Relaxed structures from a DFT study of gaseous [CuBr]2; name: copper monobromide dimer

They can include metastable forms and fragments. An ion may have rearranged or come apart. Learned potentials proposed many of the starting structures.

The neutral form of (CuBr)2 (2 Br and 2 Cu atoms, singlet), relaxed in ωB97X-D3(BJ):
4
pbc="F F F"
Cu 0.869 0.482 0.692
Br -0.371 1.838 -0.814
Cu -0.869 -0.482 -0.692
Br 0.37 -1.838 0.815

The cation of (CuBr)2 (2 Br and 2 Cu atoms, charge +1, doublet), relaxed in ωB97X-D3(BJ):
4
pbc="F F F"
Cu 0.379 -0.41 1.242
Br -1.787 -0.356 0.428
Cu -0.379 0.409 -1.242
Br 1.787 0.357 -0.427

The anion of (CuBr)2 (2 Br and 2 Cu atoms, charge -1, doublet), relaxed in ωB97X-D3(BJ):
4
pbc="F F F"
Cu 0.781 1.332 1.331
Br -0.095 1.797 -0.909
Cu -0.211 -0.443 -0.328
Br -0.475 -2.687 -0.094
